Relaxed point defects in CdZn2Sn3N6 (P31m)

Each is one defect in a periodic cell, named by the atoms that it adds and removes. Nearby atoms may have rearranged, and its site needn't be the most stable one. Unless it was free, the lattice is the bulk crystal's, which may come from another functional.

Cd in place of one N atom (Cd7N35Sn18Zn12, charge +5), loosely relaxed in r2SCAN+rVV10:
72
Lattice="0 -9.7533 0 -8.4466 -4.8767 0 0 0 -11.0254" pbc="T T T"
N -6.569 -11.509 -9.776
N -6.62 -7.966 -9.753
N -0.959 -7.914 -9.775
N -3.84 -6.581 -9.811
N -0.8 -4.873 -9.798
N -3.869 -3.236 -9.807
N -0.992 -1.793 -9.78
N -3.569 -9.793 -9.749
Cd -5.635 -9.749 -8.587
Zn -2.881 -8.089 -8.638
Zn -0.024 -6.464 -8.614
Cd -2.761 -4.873 -8.563
Zn -0.012 -3.256 -8.614
Zn -2.852 -1.667 -8.627
Zn -5.345 -12.503 -8.525
Cd -0.769 -9.713 -8.509
Zn -5.328 -7.025 -8.52
Cd -6.589 -4.901 -8.014
N -8.412 -11.404 -6.687
N -2.804 -8.158 -6.692
N -8.408 -8.122 -6.685
N -5.612 -6.484 -6.676
N -5.616 -3.293 -6.687
N -2.81 -1.636 -6.687
N -5.599 -9.758 -6.489
N -8.369 -4.887 -6.541
N -2.794 -4.889 -6.47
Sn -7.523 -9.765 -5.673
Sn -1.83 -6.556 -5.673
Sn -1.819 -3.224 -5.669
Sn -7.49 -12.954 -5.55
Sn -4.645 -11.391 -5.564
Sn -1.893 -9.771 -5.57
Sn -4.642 -8.13 -5.558
Sn -7.493 -6.569 -5.546
Sn -4.649 -4.885 -5.51
N -6.565 -11.473 -4.262
N -0.973 -8.071 -4.282
N -6.476 -4.884 -4.279
N -0.76 -4.878 -4.273
N -0.972 -1.681 -4.288
N -3.632 -9.764 -4.243
N -6.566 -8.023 -4.24
N -3.801 -6.585 -4.245
N -3.832 -3.177 -4.24
Zn -8.416 -11.343 -3.168
Zn -8.41 -8.172 -3.158
Zn -2.79 -8.111 -3.144
Zn -5.627 -6.488 -3.104
Cd -2.704 -4.864 -3.094
Zn -5.624 -3.255 -3.103
Zn -2.795 -1.646 -3.144
Cd -5.624 -9.754 -3.049
Cd -8.402 -4.875 -2.994
N -2.835 -8.113 -1.202
N -0.027 -6.469 -1.23
N -0.026 -3.268 -1.221
N -2.843 -1.669 -1.204
N -5.699 -6.438 -1.124
N -5.696 -3.29 -1.134
N -2.788 -4.886 -1
N -5.659 -9.74 -0.94
N -8.43 -4.867 -0.841
Sn -7.576 -12.859 -0.161
Sn -4.698 -11.42 -0.174
Sn -1.992 -9.773 -0.222
Sn -7.586 -9.747 -0.161
Sn -4.694 -8.063 -0.195
Sn -7.583 -6.625 -0.15
Sn -1.859 -6.531 -0.152
Sn -4.649 -4.861 -0.201
Sn -1.859 -3.235 -0.144

Cd in place of one N atom (Cd7N35Sn18Zn12, charge -1), loosely relaxed in r2SCAN+rVV10:
72
Lattice="0 -9.7533 0 -8.4466 -4.8767 0 0 0 -11.0254" pbc="T T T"
N -3.639 -9.765 -9.841
N -0.998 -7.998 -9.818
N -0.864 -4.866 -9.752
N -0.951 -1.739 -9.827
N -6.625 -11.396 -9.724
N -6.636 -8.002 -9.75
N -3.711 -6.847 -9.669
N -3.737 -2.923 -9.646
Cd -6.352 -4.819 -9.136
Cd -3.073 -4.885 -8.664
Zn -2.786 -11.262 -8.587
Cd -5.613 -9.698 -8.56
Zn -2.77 -8.226 -8.58
Zn -0.043 -6.502 -8.643
Zn -0.026 -3.254 -8.645
Zn -5.347 -6.941 -8.478
Zn -5.343 -12.431 -8.44
Cd -0.371 -9.75 -8.45
N -8.445 -8.137 -6.705
N -0.002 -6.514 -6.701
N -5.592 -12.953 -6.612
N -2.804 -11.355 -6.641
N -2.803 -8.181 -6.633
N -5.59 -6.575 -6.606
N -2.822 -4.889 -6.539
N -5.613 -9.756 -6.444
N -0.033 -9.76 -6.354
Sn -1.86 -6.535 -5.651
Sn -1.858 -3.238 -5.657
Sn -7.483 -12.958 -5.642
Sn -7.547 -9.763 -5.642
Sn -7.484 -6.562 -5.646
Sn -4.704 -4.885 -5.633
Sn -4.648 -11.384 -5.536
Sn -1.916 -9.769 -5.518
Sn -4.644 -8.132 -5.538
N -6.658 -11.449 -4.254
N -6.408 -4.878 -4.277
N -0.841 -4.885 -4.304
N -3.781 -3.177 -4.255
N -3.66 -9.773 -4.194
N -6.675 -8.053 -4.247
N -0.996 -7.994 -4.223
N -3.77 -6.577 -4.249
N -0.987 -1.752 -4.238
Zn -5.63 -12.986 -3.181
Zn -5.634 -6.513 -3.187
Zn -2.773 -8.069 -3.11
Zn -0.014 -6.49 -3.109
Cd -8.398 -4.863 -3.109
Zn -0.018 -3.27 -3.123
Zn -2.775 -1.687 -3.107
Cd -5.683 -9.743 -3.027
Cd -2.77 -4.871 -3.039
N -5.691 -12.91 -1.265
N -5.699 -6.617 -1.268
N -2.83 -8.134 -1.196
N -0.061 -6.496 -1.161
N -0.076 -3.322 -1.177
N -2.822 -1.668 -1.187
N -0.012 -0.028 -1.015
N -5.672 -9.756 -0.937
N -2.874 -4.892 -0.926
Sn -4.859 -4.89 -0.338
Sn -1.934 -9.769 -0.183
Sn -7.569 -6.616 -0.199
Sn -7.557 -12.957 -0.131
Sn -4.671 -11.408 -0.142
Sn -7.587 -9.78 -0.095
Sn -4.668 -8.112 -0.132
Sn -1.923 -6.55 -0.066
Sn -1.912 -3.243 -0.053

Cd in place of one N atom (Cd7N35Sn18Zn12, charge -3), loosely relaxed in r2SCAN+rVV10:
72
Lattice="0 -9.7533 0 -8.4466 -4.8767 0 0 0 -11.0254" pbc="T T T"
N -6.452 -4.874 -10
N -0.997 -7.975 -9.797
N -3.778 -6.595 -9.759
N -3.769 -3.153 -9.77
N -0.992 -1.751 -9.81
N -6.596 -11.447 -9.711
N -3.593 -9.76 -9.735
N -6.613 -8.057 -9.701
N -0.841 -4.865 -9.745
Zn -5.355 -12.601 -8.571
Zn -2.819 -8.064 -8.613
Zn -0.026 -6.504 -8.616
Zn -0.011 -3.231 -8.598
Zn -2.852 -1.677 -8.61
Cd -5.58 -9.762 -8.528
Zn -5.342 -6.941 -8.544
Cd -2.798 -4.882 -8.49
Cd -0.78 -9.755 -8.226
Cd -6.759 -4.904 -7.854
N -2.892 -8.063 -6.664
N -5.542 -6.502 -6.671
N -0.075 -6.369 -6.702
N -5.493 -3.251 -6.696
N -0.048 -3.303 -6.672
N -2.888 -1.681 -6.661
N -5.637 -9.751 -6.449
N -2.819 -4.876 -6.383
Sn -7.578 -12.941 -5.733
Sn -1.864 -9.743 -5.663
Sn -7.556 -9.733 -5.595
Sn -7.611 -6.496 -5.612
Sn -1.865 -3.203 -5.555
Sn -4.684 -11.393 -5.534
Sn -4.687 -8.1 -5.545
Sn -1.864 -6.546 -5.537
Sn -4.706 -4.876 -5.462
N -6.578 -11.424 -4.277
N -3.653 -9.758 -4.257
N -6.601 -8.05 -4.273
N -3.815 -6.574 -4.211
N -0.778 -4.879 -4.199
N -3.831 -3.158 -4.206
N -6.266 -4.932 -3.985
N -1.06 -1.924 -3.984
N -1.157 -7.804 -3.924
Cd -0.01 -9.675 -3.206
Zn -5.684 -12.984 -3.101
Zn -8.431 -11.344 -3.051
Zn -2.883 -8.115 -3.057
Zn -5.633 -6.557 -3.066
Zn -2.813 -1.625 -3.092
Cd -5.662 -9.746 -3.023
Zn -8.429 -8.17 -3.04
Cd -2.766 -4.856 -3.043
N -5.635 -12.98 -1.157
N -2.824 -1.648 -1.153
N -8.381 -11.375 -1.097
N -8.39 -8.158 -1.094
N -2.834 -8.153 -1.123
N -5.629 -6.573 -1.135
N -0.025 -9.764 -1.038
N -5.623 -9.764 -0.917
N -2.81 -4.889 -0.932
Sn -4.66 -11.432 -0.154
Sn -4.736 -4.895 -0.153
Sn -1.894 -9.78 -0.142
Sn -4.657 -8.113 -0.113
Sn -7.497 -6.495 -0.052
Sn -1.829 -6.544 -0.121
Sn -1.827 -3.235 -0.095
Sn -7.495 -13.032 -0.049
Sn -7.522 -9.763 -0.031

Cd in place of one N atom (Cd7N35Sn18Zn12, charge -2, atomic moments summing to 0.8 μB), loosely relaxed in r2SCAN+rVV10:
72
Lattice="0 -9.7533 0 -8.4466 -4.8767 0 0 0 -11.0254" pbc="T T T"
N -6.463 -4.872 -9.981
N -3.592 -9.756 -9.752
N -1.004 -7.967 -9.797
N -3.791 -6.595 -9.763
N -3.802 -3.146 -9.757
N -1.005 -1.759 -9.813
N -6.601 -11.44 -9.703
N -6.61 -8.057 -9.699
N -0.831 -4.869 -9.727
Zn -2.83 -8.058 -8.624
Zn -0.019 -6.513 -8.603
Zn -0.011 -3.225 -8.6
Zn -2.856 -1.683 -8.625
Zn -5.385 -12.605 -8.549
Cd -5.569 -9.759 -8.531
Zn -5.346 -6.942 -8.537
Cd -2.8 -4.874 -8.511
Cd -0.792 -9.745 -8.275
Cd -6.795 -4.921 -7.836
N -2.928 -8.049 -6.675
N -5.555 -6.504 -6.657
N -0.055 -6.461 -6.669
N -5.573 -3.276 -6.662
N -0.037 -3.291 -6.666
N -2.917 -1.706 -6.676
N -5.645 -9.76 -6.445
N -2.813 -4.871 -6.405
Sn -1.908 -9.749 -5.731
Sn -7.593 -12.991 -5.605
Sn -7.561 -9.755 -5.6
Sn -7.592 -6.504 -5.579
Sn -1.884 -6.544 -5.554
Sn -1.865 -3.206 -5.563
Sn -4.701 -11.408 -5.532
Sn -4.701 -8.106 -5.534
Sn -4.69 -4.883 -5.472
N -6.583 -11.452 -4.273
N -3.651 -9.757 -4.263
N -6.593 -8.044 -4.265
N -3.8 -6.572 -4.21
N -0.79 -4.855 -4.21
N -3.805 -3.156 -4.208
N -1.061 -7.794 -3.983
N -6.287 -4.907 -4.023
N -0.998 -1.888 -4.043
Cd -0.035 -9.692 -3.154
Zn -5.644 -12.997 -3.08
Zn -2.786 -11.354 -3.112
Zn -2.816 -8.124 -3.095
Zn -5.623 -6.528 -3.061
Zn -8.435 -11.3 -3.033
Cd -5.657 -9.751 -3.022
Zn -8.417 -8.164 -3.039
Cd -2.768 -4.856 -3.028
N -2.821 -8.141 -1.156
N -2.817 -1.65 -1.17
N -5.635 -12.984 -1.149
N -8.38 -11.367 -1.093
N -8.385 -8.153 -1.096
N -5.629 -6.557 -1.137
N -0.02 -9.759 -1.014
N -5.621 -9.764 -0.92
N -2.812 -4.884 -0.919
Sn -4.656 -11.431 -0.155
Sn -1.903 -9.773 -0.155
Sn -4.651 -8.106 -0.135
Sn -1.825 -6.539 -0.121
Sn -4.738 -4.89 -0.129
Sn -1.821 -3.234 -0.105
Sn -7.49 -13.021 -0.037
Sn -7.516 -9.759 -0.019
Sn -7.488 -6.495 -0.043

Cd in place of one Sn atom (Cd7N36Sn17Zn12, charge -2), relaxed in r2SCAN+rVV10:
72
Lattice="0 -9.7533 0 -8.4466 -4.8767 0 0 0 -11.0254" pbc="T T T"
N -0.975 -8.039 -9.753
N -0.965 -1.711 -9.763
N -6.621 -11.459 -9.719
N -3.612 -9.757 -9.744
N -6.631 -8.024 -9.712
N -3.731 -6.732 -9.658
N -6.562 -4.869 -9.7
N -0.79 -4.878 -9.683
N -3.753 -3.016 -9.649
Zn -5.593 -6.436 -8.67
Zn -5.592 -3.306 -8.665
Zn -8.434 -11.37 -8.616
Zn -2.806 -11.34 -8.585
Cd -5.607 -9.737 -8.574
Zn -2.8 -8.163 -8.583
Zn -8.435 -8.136 -8.616
Cd -2.922 -4.87 -8.635
Cd -0.004 -9.75 -8.52
N -5.631 -6.507 -6.684
N -0.004 -6.513 -6.665
N -5.63 -3.262 -6.68
N -0.003 -3.257 -6.664
N -2.802 -11.369 -6.633
N -2.802 -8.153 -6.632
N -5.619 -9.757 -6.464
N -2.813 -4.881 -6.491
N -0.012 -9.756 -6.41
Sn -7.481 -12.965 -5.615
Sn -4.676 -11.419 -5.617
Sn -7.537 -9.76 -5.606
Sn -1.916 -9.76 -5.557
Sn -4.673 -8.094 -5.615
Sn -7.485 -6.549 -5.617
Sn -1.857 -6.534 -5.613
Sn -4.723 -4.885 -5.623
Sn -1.854 -3.228 -5.611
N -6.623 -11.439 -4.272
N -6.633 -8.057 -4.265
N -3.801 -6.581 -4.253
N -3.644 -9.756 -4.209
N -0.993 -8.017 -4.214
N -6.429 -4.88 -4.237
N -0.821 -4.882 -4.248
N -3.807 -3.159 -4.247
N -0.978 -1.724 -4.222
Zn -5.63 -12.977 -3.109
Zn -8.445 -8.125 -3.07
Zn -2.812 -8.113 -3.089
Zn -5.63 -6.51 -3.108
Zn -0.006 -6.493 -3.067
Zn -2.815 -1.631 -3.088
Cd -5.626 -9.739 -2.991
Cd -8.406 -4.861 -3.032
Cd -2.805 -4.864 -3.009
N -5.737 -12.843 -1.217
N -2.821 -8.142 -1.156
N -5.728 -6.673 -1.217
N -2.822 -1.635 -1.155
N -0.016 -6.516 -1.128
N -0.015 -3.258 -1.13
N -5.622 -9.755 -0.891
N -2.682 -4.884 -0.936
N -0.012 -0.008 -0.947
Cd -4.768 -4.878 -0.309
Sn -7.481 -12.989 -0.067
Sn -4.679 -11.442 -0.08
Sn -7.558 -9.764 -0.085
Sn -1.918 -9.763 -0.091
Sn -4.671 -8.07 -0.078
Sn -1.877 -6.553 -0.063
Sn -7.482 -6.532 -0.076
Sn -1.872 -3.216 -0.062

Zn in place of one N atom (Cd6N35Sn18Zn13, charge +1), loosely relaxed in r2SCAN+rVV10:
72
Lattice="0 -9.7533 0 -8.4466 -4.8767 0 0 0 -11.0254" pbc="T T T"
Sn -7.475 -13.009 -11.01
Sn -7.471 -6.496 -11.009
N -3.616 -9.764 -9.774
N -3.764 -6.608 -9.782
N -3.8 -3.141 -9.754
N -6.61 -11.423 -9.721
N -6.612 -8.066 -9.718
N -0.983 -8.049 -9.717
N -6.441 -4.881 -9.741
N -0.805 -4.886 -9.719
N -0.987 -1.71 -9.723
Zn -5.438 -12.646 -8.592
Zn -8.43 -11.375 -8.601
Zn -8.432 -8.135 -8.614
Zn -2.835 -8.1 -8.629
Zn -5.378 -6.881 -8.606
Zn -2.846 -1.656 -8.631
Cd -5.564 -9.745 -8.531
Cd -2.781 -4.856 -8.53
Cd -0.574 -9.754 -8.144
Zn -6.612 -4.928 -7.738
N -3.009 -8.028 -6.687
N -0.033 -6.566 -6.655
N -5.59 -6.456 -6.702
N -5.693 -3.342 -6.688
N -0.033 -3.275 -6.676
N -2.99 -1.753 -6.686
N -5.68 -9.763 -6.43
N -2.807 -4.881 -6.423
Sn -2.057 -9.758 -5.807
Sn -4.75 -11.432 -5.552
Sn -7.597 -9.775 -5.617
Sn -4.751 -8.083 -5.55
Sn -1.903 -6.569 -5.608
Sn -7.536 -6.528 -5.643
Sn -1.877 -3.215 -5.593
Sn -7.538 -12.967 -5.499
Sn -4.675 -4.883 -5.49
N -3.617 -9.753 -4.255
N -6.581 -7.975 -4.26
N -6.547 -4.839 -4.29
N -0.923 -1.764 -4.259
N -6.567 -11.469 -4.247
N -0.933 -7.932 -4.201
N -3.832 -6.557 -4.192
N -0.785 -4.852 -4.195
N -3.846 -3.179 -4.202
Zn -2.802 -11.327 -3.128
Zn -2.793 -8.164 -3.122
Zn -8.426 -8.11 -3.064
Zn -5.669 -6.511 -3.052
Zn -5.65 -12.994 -3.04
Cd -0.102 -9.769 -3.02
Cd -5.661 -9.729 -3.05
Zn -0.027 -6.463 -3.035
Cd -2.774 -4.867 -2.989
N -2.764 -8.132 -1.175
N -2.771 -1.633 -1.182
N -8.399 -11.394 -1.094
N -8.394 -8.112 -1.106
N -5.635 -6.488 -1.119
N -5.635 -3.261 -1.111
N -5.613 -9.752 -0.958
N -8.422 -4.878 -0.922
N -2.798 -4.874 -0.889
Sn -4.634 -11.409 -0.166
Sn -4.628 -8.092 -0.182
Sn -7.513 -9.754 -0.061
Sn -1.878 -9.758 -0.091
Sn -1.82 -6.538 -0.081
Sn -1.814 -3.212 -0.096
Sn -4.717 -4.874 -0.047

Zn in place of one N atom (Cd6N35Sn18Zn13, charge +3), loosely relaxed in r2SCAN+rVV10:
72
Lattice="0 -9.7533 0 -8.4466 -4.8767 0 0 0 -11.0254" pbc="T T T"
Sn -7.497 -13.009 -11.01
Sn -7.497 -6.511 -11.022
N -3.636 -9.759 -9.779
N -3.797 -6.611 -9.759
N -6.53 -4.886 -9.766
N -6.634 -11.417 -9.722
N -6.649 -8.078 -9.719
N -1.007 -8.039 -9.71
N -0.83 -4.88 -9.723
N -3.809 -3.143 -9.74
N -1.002 -1.706 -9.714
Zn -5.402 -12.525 -8.583
Zn -2.82 -8.126 -8.629
Zn -5.4 -6.96 -8.602
Zn -0.005 -6.493 -8.612
Zn -0.004 -3.257 -8.614
Zn -2.817 -1.629 -8.634
Cd -5.587 -9.739 -8.539
Cd -2.795 -4.871 -8.533
Cd -0.467 -9.748 -8.215
Zn -6.417 -4.874 -7.83
N -2.875 -11.386 -6.672
N -2.885 -8.124 -6.672
N -0.017 -6.527 -6.661
N -5.664 -6.441 -6.712
N -5.671 -3.316 -6.706
N -0.02 -3.235 -6.663
N -5.663 -9.755 -6.426
N -2.826 -4.875 -6.416
Sn -4.705 -11.401 -5.553
Sn -7.585 -9.756 -5.635
Sn -1.981 -9.755 -5.591
Sn -4.709 -8.094 -5.573
Sn -7.52 -6.568 -5.554
Sn -1.88 -6.555 -5.622
Sn -1.877 -3.202 -5.622
Sn -7.515 -12.936 -5.541
Sn -4.689 -4.879 -5.463
N -0.996 -8.157 -4.389
N -6.652 -4.886 -4.444
N -0.996 -1.662 -4.329
N -6.595 -11.499 -4.22
N -3.665 -9.765 -4.229
N -6.607 -7.997 -4.227
N -3.844 -6.581 -4.22
N -0.77 -4.902 -4.191
N -3.875 -3.176 -4.211
Zn -2.809 -11.339 -3.09
Zn -2.832 -8.15 -3.099
Cd -8.434 -14.604 -2.982
Zn -5.598 -12.871 -3
Zn -8.363 -11.263 -3.019
Cd -5.648 -9.723 -3.034
Zn -8.415 -8.152 -3.042
Zn -5.624 -6.595 -3.024
Cd -2.761 -4.856 -2.982
N -2.786 -8.134 -1.175
N -2.792 -1.645 -1.168
N -8.421 -11.41 -1.103
N -8.426 -8.12 -1.107
N -5.65 -6.491 -1.111
N -5.652 -3.278 -1.097
N -5.636 -9.76 -0.951
N -8.444 -4.884 -0.911
N -2.823 -4.884 -0.89
Sn -4.652 -11.415 -0.158
Sn -4.645 -8.102 -0.17
Sn -7.534 -9.76 -0.058
Sn -1.9 -9.764 -0.104
Sn -1.84 -6.544 -0.085
Sn -1.839 -3.224 -0.08
Sn -4.734 -4.887 -0.033

Zn in place of one N atom (Cd6N35Sn18Zn13, charge +5), loosely relaxed in r2SCAN+rVV10:
72
Lattice="0 -9.7533 0 -8.4466 -4.8767 0 0 0 -11.0254" pbc="T T T"
N -6.634 -11.529 -9.767
N -3.615 -9.81 -9.773
N -1.04 -7.973 -9.797
N -3.853 -6.572 -9.808
N -0.811 -4.885 -9.805
N -3.901 -3.241 -9.811
N -1 -1.779 -9.786
N -6.636 -7.953 -9.747
Zn -5.429 -12.595 -8.567
Zn -2.831 -11.372 -8.629
Cd -5.627 -9.736 -8.6
Cd -0.535 -9.722 -8.567
Zn -2.851 -8.112 -8.643
Zn -5.394 -6.907 -8.562
Zn -0.023 -6.488 -8.629
Cd -2.778 -4.856 -8.566
Zn -0.005 -3.248 -8.617
Zn -6.527 -4.895 -7.577
N -8.434 -11.428 -6.695
N -2.823 -8.168 -6.7
N -8.415 -8.129 -6.683
N -5.636 -6.452 -6.69
N -5.642 -3.325 -6.706
N -2.818 -1.642 -6.695
N -8.313 -4.896 -6.559
N -5.619 -9.763 -6.501
N -2.802 -4.891 -6.469
Sn -7.54 -9.789 -5.697
Sn -1.85 -6.571 -5.687
Sn -1.829 -3.224 -5.672
Sn -4.655 -11.391 -5.581
Sn -1.894 -9.775 -5.603
Sn -4.656 -8.137 -5.57
Sn -7.509 -12.948 -5.518
Sn -7.509 -6.591 -5.518
Sn -4.631 -4.884 -5.464
N -6.563 -11.467 -4.276
N -3.638 -9.766 -4.261
N -0.976 -8.08 -4.294
N -3.789 -6.59 -4.26
N -6.469 -4.874 -4.258
N -0.751 -4.873 -4.277
N -3.825 -3.168 -4.25
N -0.974 -1.661 -4.309
N -6.544 -8.011 -4.234
Zn -8.442 -11.339 -3.17
Zn -8.393 -8.204 -3.156
Zn -2.802 -8.126 -3.15
Zn -5.628 -6.492 -3.096
Cd -2.689 -4.865 -3.095
Zn -5.622 -3.247 -3.102
Zn -2.799 -1.63 -3.145
Cd -5.62 -9.763 -3.048
Cd -8.422 -4.886 -2.991
N -2.835 -8.108 -1.21
N -0.034 -6.468 -1.235
N -0.021 -3.268 -1.225
N -2.817 -1.645 -1.204
N -5.669 -13.02 -1.143
N -5.683 -6.436 -1.123
N -2.783 -4.875 -1.008
N -5.666 -9.739 -0.937
N -8.407 -4.867 -0.84
Sn -7.55 -12.856 -0.199
Sn -4.667 -11.399 -0.165
Sn -7.588 -9.748 -0.156
Sn -1.971 -9.742 -0.192
Sn -4.686 -8.067 -0.187
Sn -7.566 -6.629 -0.163
Sn -1.866 -6.524 -0.152
Sn -4.644 -4.851 -0.204
Sn -1.855 -3.224 -0.154

Zn in place of one N atom (Cd6N35Sn18Zn13, charge -1), loosely relaxed in r2SCAN+rVV10:
72
Lattice="0 -9.7533 0 -8.4466 -4.8767 0 0 0 -11.0254" pbc="T T T"
N -3.652 -9.776 -9.814
N -1.025 -8.023 -9.772
N -0.974 -1.713 -9.794
N -6.616 -11.373 -9.697
N -6.643 -7.958 -9.747
N -3.709 -6.839 -9.672
N -0.867 -4.86 -9.745
N -3.77 -2.943 -9.641
Zn -6.281 -4.784 -9.391
Cd -3.122 -4.889 -8.65
Zn -2.786 -11.274 -8.589
Cd -5.608 -9.665 -8.551
Zn -2.762 -8.217 -8.575
Zn -0.043 -6.51 -8.636
Zn -0.03 -3.251 -8.639
Zn -5.436 -12.544 -8.451
Cd -0.104 -9.748 -8.504
Zn -5.435 -6.749 -8.508
N -8.444 -8.144 -6.697
N 0.001 -6.513 -6.691
N -5.596 -12.95 -6.59
N -2.801 -11.358 -6.647
N -2.799 -8.177 -6.633
N -5.59 -6.575 -6.591
N -2.82 -4.89 -6.528
N -5.609 -9.754 -6.44
N -0.011 -0.01 -6.383
Sn -1.86 -3.236 -5.656
Sn -7.483 -12.958 -5.63
Sn -7.54 -9.765 -5.628
Sn -1.903 -9.77 -5.551
Sn -4.636 -8.129 -5.552
Sn -7.482 -6.568 -5.642
Sn -1.858 -6.536 -5.645
Sn -4.709 -4.885 -5.631
Sn -4.639 -11.384 -5.546
N -6.405 -4.872 -4.26
N -0.838 -4.894 -4.288
N -3.766 -3.175 -4.253
N -6.658 -11.434 -4.248
N -3.65 -9.776 -4.202
N -6.678 -8.058 -4.238
N -0.991 -8.008 -4.23
N -3.765 -6.586 -4.24
N -0.984 -1.749 -4.246
Zn -5.619 -12.97 -3.187
Zn -5.629 -6.521 -3.191
Zn -2.77 -8.087 -3.104
Zn -0.005 -6.501 -3.095
Cd -8.4 -4.866 -3.11
Zn -0.018 -3.27 -3.115
Zn -2.77 -1.675 -3.098
Cd -5.661 -9.738 -3.013
Cd -2.763 -4.87 -3.035
N -5.677 -12.898 -1.28
N -5.699 -6.624 -1.276
N -2.839 -8.146 -1.186
N -0.083 -3.328 -1.167
N -2.833 -1.668 -1.171
N -0.059 -6.531 -1.141
N -0.051 -0.049 -1.033
N -5.682 -9.751 -0.922
N -2.869 -4.903 -0.922
Sn -4.86 -4.89 -0.371
Sn -7.573 -6.608 -0.204
Sn -7.546 -13.008 -0.111
Sn -4.685 -11.405 -0.119
Sn -7.599 -9.799 -0.091
Sn -1.943 -9.775 -0.145
Sn -4.676 -8.109 -0.106
Sn -1.927 -6.572 -0.045
Sn -1.92 -3.242 -0.038

Zn in place of one N atom (Cd6N35Sn18Zn13, charge -3), loosely relaxed in r2SCAN+rVV10:
72
Lattice="0 -9.7533 0 -8.4466 -4.8767 0 0 0 -11.0254" pbc="T T T"
N -3.606 -9.771 -9.752
N -0.986 -8.005 -9.782
N -6.381 -4.875 -9.839
N -0.835 -4.867 -9.757
N -3.734 -3.147 -9.771
N -0.985 -1.727 -9.794
N -6.61 -11.434 -9.706
N -6.629 -8.063 -9.704
N -3.745 -6.618 -9.75
Zn -5.363 -12.645 -8.62
Zn -2.778 -8.108 -8.612
Zn -5.382 -6.863 -8.601
Zn -0.017 -6.49 -8.613
Zn -0.008 -3.248 -8.599
Zn -2.8 -1.644 -8.608
Cd -5.567 -9.749 -8.533
Cd -2.787 -4.886 -8.482
Cd -0.533 -9.764 -8.172
Zn -6.591 -4.875 -7.803
N -2.934 -11.445 -6.668
N -2.939 -8.063 -6.674
N -5.597 -6.439 -6.723
N -0.104 -6.384 -6.699
N -5.535 -3.308 -6.748
N -0.078 -3.308 -6.675
N -5.676 -9.752 -6.458
N -2.837 -4.881 -6.377
Sn -7.611 -12.995 -5.788
Sn -1.922 -9.75 -5.712
Sn -7.636 -6.467 -5.692
Sn -4.731 -11.409 -5.553
Sn -7.588 -9.742 -5.589
Sn -4.739 -8.08 -5.573
Sn -1.896 -6.56 -5.538
Sn -4.725 -4.874 -5.452
Sn -1.895 -3.2 -5.549
N -6.591 -11.438 -4.292
N -3.673 -9.761 -4.278
N -6.616 -8.026 -4.295
N -3.833 -6.582 -4.224
N -0.786 -4.876 -4.178
N -3.845 -3.157 -4.221
N -6.262 -4.922 -3.957
N -1.094 -1.891 -4
N -1.175 -7.837 -3.949
Cd -0.003 -9.689 -3.196
Zn -5.703 -12.98 -3.076
Zn -2.842 -11.35 -3.099
Zn -2.902 -8.144 -3.074
Zn -0.009 -6.499 -3.057
Cd -5.683 -9.739 -3.046
Zn -5.656 -6.556 -3.049
Cd -2.791 -4.861 -3.043
Zn -0.006 -3.257 -3.049
N -2.799 -1.634 -1.156
N -5.624 -12.985 -1.12
N -8.372 -11.389 -1.098
N -2.809 -8.163 -1.134
N -8.384 -8.143 -1.097
N -5.617 -6.557 -1.105
N -8.416 -4.886 -1.002
N -5.611 -9.758 -0.934
N -2.798 -4.892 -0.932
Sn -4.629 -11.414 -0.151
Sn -1.859 -9.774 -0.117
Sn -4.627 -8.118 -0.117
Sn -1.818 -6.552 -0.119
Sn -4.712 -4.889 -0.112
Sn -1.822 -3.229 -0.096
Sn -7.471 -13.025 -0.008
Sn -7.511 -9.763 -0.05
Sn -7.473 -6.501 -0.019

Zn in place of one N atom (Cd6N35Sn18Zn13, charge +2, atomic moments summing to 0.7 μB), loosely relaxed in r2SCAN+rVV10:
72
Lattice="0 -9.7533 0 -8.4466 -4.8767 0 0 0 -11.0254" pbc="T T T"
Sn -7.481 -13.013 -11.005
Sn -7.48 -6.501 -11.009
N -3.626 -9.762 -9.771
N -3.777 -6.617 -9.763
N -6.455 -4.881 -9.773
N -6.618 -11.421 -9.726
N -6.624 -8.071 -9.721
N -0.991 -8.045 -9.708
N -0.816 -4.878 -9.722
N -3.793 -3.134 -9.748
N -0.988 -1.702 -9.713
Zn -5.414 -12.593 -8.596
Zn -8.443 -11.372 -8.612
Zn -8.438 -8.131 -8.614
Zn -2.827 -8.116 -8.623
Zn -5.394 -6.911 -8.605
Zn -2.833 -1.637 -8.626
Cd -5.583 -9.744 -8.537
Cd -2.798 -4.867 -8.537
Cd -0.534 -9.754 -8.149
Zn -6.543 -4.893 -7.8
N -2.925 -8.082 -6.667
N -0.022 -6.531 -6.663
N -5.639 -6.448 -6.706
N -5.672 -3.32 -6.704
N -0.015 -3.248 -6.667
N -2.91 -1.683 -6.669
N -5.665 -9.758 -6.43
N -2.822 -4.876 -6.423
Sn -1.972 -9.75 -5.653
Sn -7.531 -12.949 -5.55
Sn -4.719 -11.414 -5.566
Sn -7.58 -9.762 -5.616
Sn -4.721 -8.091 -5.569
Sn -7.52 -6.552 -5.587
Sn -1.885 -6.55 -5.618
Sn -1.868 -3.213 -5.611
Sn -4.691 -4.878 -5.486
N -6.64 -4.875 -4.413
N -0.973 -8.022 -4.275
N -0.958 -1.71 -4.292
N -6.587 -11.487 -4.244
N -3.633 -9.759 -4.235
N -6.591 -7.998 -4.245
N -3.853 -6.561 -4.209
N -0.786 -4.867 -4.198
N -3.879 -3.179 -4.206
Zn -2.826 -11.339 -3.102
Zn -2.824 -8.151 -3.101
Zn -5.63 -12.9 -3.029
Cd -0.018 -9.756 -2.991
Cd -5.663 -9.736 -3.043
Zn -8.441 -8.133 -3.046
Zn -5.63 -6.581 -3.038
Zn -0.015 -6.476 -3.04
Cd -2.774 -4.859 -2.986
N -2.779 -8.135 -1.17
N -2.779 -1.64 -1.173
N -8.413 -11.407 -1.1
N -8.411 -8.113 -1.102
N -5.642 -6.497 -1.121
N -5.644 -3.266 -1.116
N -5.622 -9.757 -0.955
N -8.434 -4.881 -0.91
N -2.808 -4.881 -0.888
Sn -4.64 -11.413 -0.161
Sn -4.639 -8.1 -0.167
Sn -7.524 -9.76 -0.068
Sn -1.888 -9.763 -0.09
Sn -1.832 -6.547 -0.079
Sn -4.727 -4.882 -0.055
Sn -1.827 -3.217 -0.078
